Relaxed surfaces of Bi3Ga5O12 (R3c)

Miller indices refer to the conventional cell with roughly a = 11.0 Å, c = 13.6 Å. A slab's termination, or an adsorbate's site, needn't be the most stable one. Unless it was free, the lattice is the bulk crystal's, which may come from another functional.

A (10-11) slab (12 Bi, 20 Ga and 48 O atoms), relaxed in r2SCAN+rVV10 with the first 35 atoms held:
80
Lattice="7.6914 0 0 -0.1199 7.6905 0 0 0 28.3951" pbc="T T F"
Bi 3.737 0.132 11.304
Bi 7.583 0.105 11.332
Bi 7.497 3.949 11.306
Ga 3.489 4.138 11.489
O 3.887 2.293 12.425
O 1.763 3.781 12.598
O -0.049 5.771 12.632
O 5.423 7.587 12.662
Ga 1.875 1.915 13.067
Ga 5.72 1.895 13.087
Ga 5.686 5.74 13.113
Ga 1.838 5.763 13.09
O 2.266 7.657 13.105
O 3.819 5.273 13.203
O 6.139 3.752 13.329
O 0.041 1.259 13.475
O 2.293 2.185 14.92
O 5.609 1.455 14.96
O 1.8 5.334 14.983
O 6.314 6.177 14.95
Bi 3.652 0.165 15.148
Bi 3.62 4.011 15.177
Bi 7.465 4.037 15.151
Ga 7.335 0.351 15.334
O 1.373 7.673 16.27
O -0.027 2.083 16.443
O 5.646 3.864 16.477
O 3.796 6.055 16.507
O 3.796 1.519 16.949
Ga 1.841 2 16.911
Ga 5.683 1.977 16.935
Ga 1.801 5.846 16.932
O 6.204 0.004 17.048
Ga 5.646 5.82 16.958
O -0.05 5.398 17.174
Bi 3.908 0.252 7.332
O 2.442 2.127 7.291
O 6.334 5.982 7.339
O 5.986 1.121 7.381
Bi 3.534 3.969 7.4
Bi 7.443 4.008 7.386
O 1.672 5.058 7.407
Ga 7.167 7.521 7.965
O 5.483 3.718 8.637
O 3.783 6.119 8.648
O 1.244 7.59 8.604
O 0.088 2.403 8.919
O 3.958 1.302 9.158
Ga 5.836 1.911 9.226
Ga 1.928 1.956 9.181
Ga 1.836 5.765 9.207
Ga 5.57 5.612 9.266
O -0.033 5.176 9.397
O 2.756 3.747 9.557
O 6.099 7.46 9.564
O 1.743 1.48 11.02
O 6.219 1.917 11.113
O 5.25 5.014 11.058
O 2.304 5.845 11.061
O 2.453 3.853 17.318
O 1.689 1.443 18.716
O 6.045 2.007 18.775
O 5.091 5.224 18.824
O 2.265 6.028 18.804
Bi 3.752 0.384 19.056
Bi 7.378 0.208 19.15
Bi 7.509 4.217 19.224
Ga 3.306 4.3 19.193
O 3.863 2.45 20.125
O 1.706 3.802 20.245
O 0.076 5.992 20.534
O 5.429 7.569 20.534
Ga 1.73 1.993 20.579
Ga 5.7 2.341 20.628
Ga 5.269 5.724 20.735
Ga 1.892 6.18 20.737
O 7.538 1.712 20.849
O 2.421 0.302 20.983
O 3.501 5.348 21.043
O 6.09 4.083 21.106

A (11-20) slab (12 Bi, 20 Ga and 48 O atoms), relaxed in r2SCAN+rVV10 with the first 32 atoms held:
80
Lattice="7.6914 0 0 0.2399 10.9592 0 0 0 25.1054" pbc="T T F"
O 3.753 7.653 10.736
O 3.655 2.128 10.829
Ga 1.885 7.923 11.128
Ga 0.117 0.162 11.161
Ga 1.768 2.443 11.161
Ga 5.611 2.443 11.194
Bi 7.765 5.379 11.159
Ga 4.083 5.641 11.161
Ga 5.734 7.923 11.161
Bi 4.04 10.858 11.163
O 7.621 7.607 11.493
O 7.479 2.174 11.585
O 2.233 6.035 12.087
O 1.843 0.686 12.202
O 4.984 4.044 12.196
O 5.306 9.283 12.479
O 5.213 6.597 12.626
O 5.158 1.178 12.743
O 2.149 8.922 12.745
O 1.805 3.466 12.811
O 7.65 10.463 13.122
O 7.501 5.049 13.391
Bi 3.832 2.659 13.841
Ga 1.805 5.198 13.841
Bi 7.8 8.137 13.839
Ga 1.971 10.644 13.845
Bi 7.678 2.659 13.877
Ga 5.651 5.198 13.877
Bi 3.954 8.137 13.879
Ga 5.817 10.644 13.873
O 3.655 5.049 14.327
O 3.805 10.463 14.596
O 1.858 4.088 7.236
O 5.477 0.936 7.539
O 6.848 4.956 7.787
O 3.931 6.025 7.758
O 7.879 10.101 7.803
O 2.187 8.673 7.853
Bi 0.145 3.069 7.983
Bi 0.185 7.864 8.058
Bi 4.131 8.029 8.267
Bi 3.944 2.019 8.403
Ga 2.308 5.136 8.625
Ga 5.306 4.972 8.742
Ga 6.372 10.661 8.682
Ga 1.802 10.436 8.759
O 3.657 10.831 8.849
O 5.722 3.089 9.374
O 6.17 8.815 9.412
O 1.367 6.631 9.458
O 1.06 1.086 9.629
O 3.661 4.59 9.746
O 1.203 3.762 9.801
O 5.749 6.175 10.134
O 1.286 9.545 10.33
O 6.006 0.377 10.402
O 1.467 1.25 14.824
O 5.686 3.507 14.818
O 1.617 6.808 14.769
O 5.919 8.958 15.139
O 6.196 0.746 15.312
O 1.322 3.847 15.519
O 5.814 6.211 15.471
O 1.161 9.395 15.453
Ga 1.67 7.804 16.349
O 4.041 2.173 16.443
Ga 1.531 2.274 16.449
Ga 3.628 0.337 16.482
O 3.477 7.863 16.456
Ga 5.811 2.811 16.558
Bi 4.065 5.599 16.641
Ga 5.156 8.609 16.859
Bi 7.559 10.859 16.868
Ga 6.86 6.024 17.128
O 7.403 2.066 17.172
O 1.979 0.666 17.288
O 5.871 4.456 17.47
O 0.729 6.816 17.496
O 5.068 10.319 17.462
O 5.531 7.12 17.849

A (22-43) slab (30 Bi, 50 Ga and 120 O atoms), relaxed in r2SCAN+rVV10 with the first 68 atoms held:
200
Lattice="10.9618 0 0 -5.3126 17.9218 0 0 0 25.7646" pbc="T T F"
O 4.32 16.082 10.832
O 6.793 7.375 10.904
O -1.481 7.522 10.872
O 5.232 12.81 10.926
O -1.397 16.427 10.898
O 1.374 7.297 11.012
O -0.185 12.554 11.014
O 7.772 3.497 11.13
O 2.337 3.571 11.069
Bi 5.547 3.279 11.448
Bi -2.57 12.213 11.429
Bi 2.909 12.248 11.415
Ga 0.333 3.348 11.589
Ga 5.404 6.445 11.864
Ga -0.109 6.469 11.904
Ga -2.747 15.433 11.877
Ga 2.734 15.461 11.861
O 3.673 5.532 12.34
O 6.459 14.542 12.426
O 10.692 0.311 12.573
Bi 2.825 0.815 12.59
Bi 8.307 0.848 12.571
O 9.135 5.568 12.571
O 2.421 9.328 12.591
O 7.856 9.422 12.572
Bi 5.632 9.806 12.604
O -1.723 13.949 12.599
O 0.854 14.762 12.623
O 5.147 0.08 12.716
O 0.894 5.023 12.691
Ga 0.417 9.872 12.746
O 3.738 14.104 12.773
O 9.717 2.815 12.878
Ga 2.65 4.035 13.035
Ga 8.131 4.004 13.046
O 6.251 5.037 12.986
Ga 0.007 13.002 13.006
Ga 5.456 13.019 13.05
O -1.161 11.208 13.148
O 1.396 11.671 13.12
O 6.939 11.804 13.128
O 1.312 2.501 13.219
O 4 2.648 13.187
O -0.249 7.936 13.241
O 4.084 11.553 13.213
O 6.855 2.423 13.327
O 5.296 7.68 13.329
O -3.021 16.545 13.445
O 2.505 16.619 13.384
Bi 2.911 7.339 13.744
Bi 8.39 7.374 13.73
Bi 5.716 16.327 13.763
Ga 0.501 16.396 13.904
Ga -0.077 1.571 14.179
Ga 5.372 1.595 14.22
Ga -2.747 10.587 14.176
Ga 2.734 10.559 14.193
O 9.154 0.658 14.656
O 0.978 9.667 14.741
O 3.654 0.694 14.886
O 2.375 4.548 14.888
O 7.902 4.454 14.906
Bi 0.151 4.932 14.919
O 3.757 9.075 14.914
O 6.335 9.888 14.938
O -0.101 13.358 14.888
Bi -2.486 13.895 14.887
Bi 2.993 13.862 14.905
O 2.309 8.532 6.565
O 0.694 14.105 6.608
O 3.713 13.142 6.726
O 5.834 1.07 6.918
Ga -0.509 15.199 7.235
Ga 2.382 6.969 7.323
Bi 2.527 10.584 7.348
O -2.285 14.997 7.311
O 6.43 5.846 7.367
Ga 2.235 13.796 7.544
Ga 6.995 7.439 7.729
Bi -2.374 10.727 7.701
O 6.964 12.45 7.726
O 6.273 9.048 7.795
Ga 5.141 12.847 7.82
O 0.762 6.375 7.969
O -0.059 10.329 7.991
Bi -0.197 1.715 8.079
O 3.758 6.124 8.051
O 2.711 15.491 8.12
Bi 1.759 17.775 8.13
Ga 5.325 2.141 8.232
O 4.512 11.178 8.221
O 1.956 1.118 8.254
O 9.415 3.965 8.321
O -0.177 16.599 8.334
O 1.202 3.49 8.408
Ga 5.225 4.964 8.402
O 8.695 7.387 8.363
Ga -2.874 13.718 8.431
O 4.017 3.349 8.576
O 6.526 3.509 8.595
Ga 0.041 4.833 8.656
O 1.709 12.304 8.713
O -1.518 12.409 8.671
O 5.457 14.516 8.729
O 5.341 17.432 8.823
Ga 4.261 15.935 8.89
Bi -2.671 17.18 9.025
O 8.681 1.329 9.064
Bi -0.306 8.35 9.118
Ga 5.068 9.659 9.066
O 3.122 9.388 9.178
Ga 8.146 3.026 9.285
Ga 2.516 2.543 9.404
Ga 0.166 11.52 9.477
O 6.028 1.072 9.707
O -2.054 9.91 9.657
Bi 8.31 5.854 10.189
O -3.174 14.205 10.22
O 3.485 0.981 10.311
O 0.175 1.799 10.328
O 5.277 5.23 10.317
Bi 2.874 5.794 10.291
Bi 0.307 14.784 10.342
O 6.248 9.985 10.427
O -0.312 4.984 10.497
O 2.374 14.146 10.563
Ga 5.838 14.5 10.595
Ga 7.819 8.908 10.743
O 0.662 9.942 10.732
O 1.457 16.627 10.748
Ga 5.535 17.832 10.714
Ga 2.464 8.817 10.816
O -3.961 16.668 10.819
O 4.018 7.644 10.903
Ga -0.07 17.778 10.853
Ga 5.993 4.999 14.932
O -0.998 15.882 15.032
O 5.402 13.052 15.236
O 0.805 0.188 15.279
O 6.343 0.227 15.258
O 4.429 6.24 15.268
O 6.931 6.772 15.333
Ga 5.536 8.034 15.289
Ga -0.105 8.265 15.315
Ga -2.543 17.005 15.329
Ga 2.877 17.017 15.349
O 5.366 3.203 15.396
O 1.296 6.914 15.433
O -1.845 9.323 15.354
O 1.528 15.57 15.367
O -1.395 6.709 15.523
O -4.025 15.446 15.521
O 4.23 15.594 15.48
O -0.128 2.811 15.592
O -2.976 11.878 15.619
O 2.613 11.589 15.734
Ga 6.006 11.314 16.153
Bi 2.728 2.348 16.295
Bi 8.28 2.404 16.358
Ga 3.168 5.484 16.416
Ga 0.156 14.718 16.391
Ga 8.28 5.686 16.549
Bi 0.444 11.539 16.585
Ga 5.689 14.532 16.602
O -1.617 13.927 16.987
O 6.277 4.996 17.104
Ga 0.347 0.316 17.187
O 0.75 4.902 17.233
O 5.338 8.244 17.167
Bi 3.274 9.383 17.206
O 1.382 13.436 17.184
O -2.787 17.161 17.18
O 2.772 17.226 17.209
Ga 5.357 3.272 17.31
O 9.14 4.142 17.342
O 0.053 8.345 17.29
O 4.539 11.16 17.327
Ga 0.99 6.769 17.378
Bi 5.829 0.145 17.504
O 4.294 1.625 17.511
Ga -0.122 3.158 17.494
O 3.679 4.092 17.477
O 9.812 1.475 17.643
Bi -2.233 9.307 17.585
Ga -2.784 12.325 17.554
Ga 3.082 12.4 17.556
O 4.055 14.061 17.64
O 2.792 6.823 17.689
O 7.073 10.777 17.66
O -4.006 13.756 17.789
O -0.236 15.891 17.848
O 1.286 1.859 17.866
O 6.781 2.243 17.929
O 5.556 16.501 17.85
O 7.931 6.891 17.994
O -1.341 11.287 18.098
O 1.991 11.052 18.224
Bi -2.315 15.508 18.341
Bi 5.93 6.629 18.398
Bi 3.688 15.996 18.567

A (02-21) slab (18 Bi, 30 Ga and 72 O atoms), relaxed in r2SCAN+rVV10 with the first 47 atoms held:
120
Lattice="10.7922 0 0 -5.3961 9.5417 0 0 0 27.661" pbc="T T F"
O 9.208 0.49 11.449
O 6.437 5.148 11.507
O 3.746 0.32 11.597
O 5.064 7.459 11.647
O -0.425 7.467 11.698
O 2.23 2.743 11.83
O 7.357 2.73 11.76
Bi -0.002 3.15 11.948
Bi -2.716 7.909 11.981
Bi 2.718 7.91 11.978
O 6.714 0.133 12.14
Ga 5.396 3.434 12.07
O 3.931 4.908 12.202
O -1.582 4.996 12.215
O 1.035 0.106 12.453
Ga 2.716 1.314 13.014
Ga 8.108 1.333 12.961
Ga -0.033 6.093 12.991
Ga 5.396 6.096 12.989
O 4.47 2.145 13.454
O -1.041 1.999 13.716
O 1.584 6.883 13.657
O -3.746 6.714 13.805
O 0.332 4.311 13.856
O 5.821 4.319 13.906
O -2.23 9.137 14.038
O 3.435 9.124 13.969
Bi 5.398 0.001 14.157
Bi -2.68 4.761 14.189
Bi 2.678 4.762 14.187
Ga 0 0.285 14.278
O 4.078 6.526 14.348
O 1.465 1.759 14.411
O 6.978 1.848 14.423
O -1.035 6.499 14.661
Ga 0 2.948 15.198
Ga 5.429 2.945 15.199
Ga -2.716 7.708 15.223
Ga 2.684 7.726 15.169
O -4.47 8.538 15.663
O 3.812 3.735 15.866
O 1.041 8.393 15.925
O -1.65 3.565 16.014
O -0.425 1.171 16.115
O 5.064 1.163 16.064
O -3.166 5.988 16.247
O 1.961 5.975 16.177
Bi 2.094 4.586 7.322
O -3.961 9.416 7.28
Bi 5.262 0.123 7.43
O 0.039 3.923 7.376
O -3.603 6.521 7.619
O 4.172 2.145 7.66
Bi -2.331 4.887 7.703
O 1.931 9.179 7.74
O 9.465 1.516 7.814
O 4.389 4.978 7.914
Ga 10.615 0.109 8.007
O 1.165 6.297 8.172
Ga -3.093 8.142 8.27
Ga 5.143 3.437 8.52
O -1.314 8.387 8.641
Ga -0.129 2.734 8.717
Ga 2.421 7.65 8.672
O 6.985 3.622 8.835
O 4.286 8.247 8.814
O 1.917 3.566 9.221
O 5.519 0.927 9.472
O 0.485 1.177 9.637
Bi 7.938 1.42 9.563
O -1.684 5.744 9.571
Bi 5.295 6.339 9.555
Bi 3.011 1.577 9.689
O -1.481 3.21 9.941
O 3.168 6.206 9.94
Ga 0.089 6.381 9.946
O -3.864 8.34 9.992
O 1.216 7.966 10.071
O 4.438 3.271 10.329
Ga 2.747 4.528 10.771
Ga 8.055 4.397 10.862
Ga 0.023 9.231 10.868
Ga 5.469 9.275 10.932
O 0.941 5.217 11.252
Bi 5.407 6.487 16.307
Bi 8.227 1.623 16.429
Bi 2.703 1.68 16.432
Ga 0.074 6.698 16.383
O 1.253 3.333 16.628
O 6.406 3.428 16.814
O -1.594 8.21 16.835
O 3.754 8.154 16.776
Ga 5.46 9.378 17.414
Ga 2.394 4.64 17.517
Ga -2.556 4.668 17.501
O -0.867 5.505 17.537
Ga 0.092 9.299 17.479
O 6.042 7.665 18.083
O 1.488 0.881 18.19
O 3.474 2.93 18.191
Ga 5.17 3.9 18.163
O 4.095 5.456 18.154
O 0.658 7.506 18.175
O 6.939 0.604 18.4
O 8.517 3.074 18.553
O 9.695 0.411 18.786
O 6.641 5.094 18.833
O 4.335 0.215 18.979
Bi -2.384 8.041 18.961
Bi 3.039 8.27 18.996
O 1.346 4.662 19.112
Ga 0.049 5.984 19.095
Ga 7.085 2.224 19.169
Ga 5.464 6.389 19.369
Bi 0.673 2.372 19.488
Ga 3.834 1.835 19.679
O 5.488 2.782 19.794
O -1.278 6.646 20.102
O 4.425 7.301 20.427
O 2.347 1.96 20.665
